Relaxed structures: Pb2In2S3Po2

In Pb2In2S3Po2, every In atom was replaced by Sc, As or Sb. Each began in the structure of Pb2In2S3Po2, and the atoms and the lattice relaxed within its symmetry.

Pb2In2S3Po2 (P-3m1), relaxed in rVV10 (our DFT code):
{"group": "P-3m1", "cell": {"a": 4.254, "c": 16.832}, "sites": [["In", "2c", 0, 0, 0.3069], ["Pb", "2d", "1/3", "2/3", 0.1033], ["Po", "2d", "1/3", "2/3", 0.4098], ["S", "1a", 0, 0, 0], ["S", "2d", "1/3", "2/3", 0.7927]]}

Pb2In2S3Po2 (P-3m1), relaxed in rev-vdW-DF2 (VASP):
{"group": "P-3m1", "cell": {"a": 4.194, "c": 16.746}, "sites": [["In", "2c", 0, 0, 0.3053], ["Pb", "2d", "1/3", "2/3", 0.1033], ["Po", "2d", "1/3", "2/3", 0.4071], ["S", "1a", 0, 0, 0], ["S", "2d", "1/3", "2/3", 0.7933]]}

Pb2Sc2S3Po2 (P-3m1), relaxed in rev-vdW-DF2 (VASP):
{"group": "P-3m1", "cell": {"a": 3.766, "c": 19.537}, "sites": [["Pb", "2d", "1/3", "2/3", 0.0999], ["Po", "2d", "1/3", "2/3", 0.408], ["S", "1a", 0, 0, 0], ["S", "2d", "1/3", "2/3", 0.768], ["Sc", "2c", 0, 0, 0.2989]]}

Pb2Sc2S3Po2 (P-3m1), relaxed in r2SCAN+rVV10 (our DFT code):
{"group": "P-3m1", "cell": {"a": 3.769, "c": 19.511}, "sites": [["Pb", "2d", "1/3", "2/3", 0.0992], ["Po", "2d", "1/3", "2/3", 0.4069], ["S", "1a", 0, 0, 0], ["S", "2d", "1/3", "2/3", 0.7687], ["Sc", "2c", 0, 0, 0.2984]]}

Pb2As2S3Po2 (P-3m1), relaxed in rev-vdW-DF2 (VASP):
{"group": "P-3m1", "cell": {"a": 4.098, "c": 16.553}, "sites": [["As", "2c", 0, 0, 0.3049], ["Pb", "2d", "1/3", "2/3", 0.1075], ["Po", "2d", "1/3", "2/3", 0.4058], ["S", "1a", 0, 0, 0], ["S", "2d", "1/3", "2/3", 0.787]]}

Pb2As2S3Po2 (P-3m1), relaxed in r2SCAN+rVV10 (our DFT code):
{"group": "P-3m1", "cell": {"a": 4.077, "c": 16.597}, "sites": [["As", "2c", 0, 0, 0.3035], ["Pb", "2d", "1/3", "2/3", 0.107], ["Po", "2d", "1/3", "2/3", 0.4028], ["S", "1a", 0, 0, 0], ["S", "2d", "1/3", "2/3", 0.7885]]}

Pb2As2S3Po2 (P-3m1), relaxed in LDA (CP2K):
{"group": "P-3m1", "cell": {"a": 4.022, "c": 16.241}, "sites": [["As", "2c", 0, 0, 0.301], ["Pb", "2d", "1/3", "2/3", 0.1058], ["Po", "2d", "1/3", "2/3", 0.4032], ["S", "1a", 0, 0, 0], ["S", "2d", "1/3", "2/3", 0.7901]]}

Pb2Sb2S3Po2 (P-3m1), relaxed in rVV10 (our DFT code):
{"group": "P-3m1", "cell": {"a": 4.296, "c": 16.989}, "sites": [["Pb", "2d", "1/3", "2/3", 0.1016], ["Po", "2d", "1/3", "2/3", 0.4111], ["S", "1a", 0, 0, 0], ["S", "2d", "1/3", "2/3", 0.7978], ["Sb", "2c", 0, 0, 0.3019]]}

Pb2Sb2S3Po2 (P-3m1), relaxed in rev-vdW-DF2 (VASP):
{"group": "P-3m1", "cell": {"a": 4.236, "c": 16.838}, "sites": [["Pb", "2d", "1/3", "2/3", 0.1016], ["Po", "2d", "1/3", "2/3", 0.4099], ["S", "1a", 0, 0, 0], ["S", "2d", "1/3", "2/3", 0.7976], ["Sb", "2c", 0, 0, 0.3004]]}
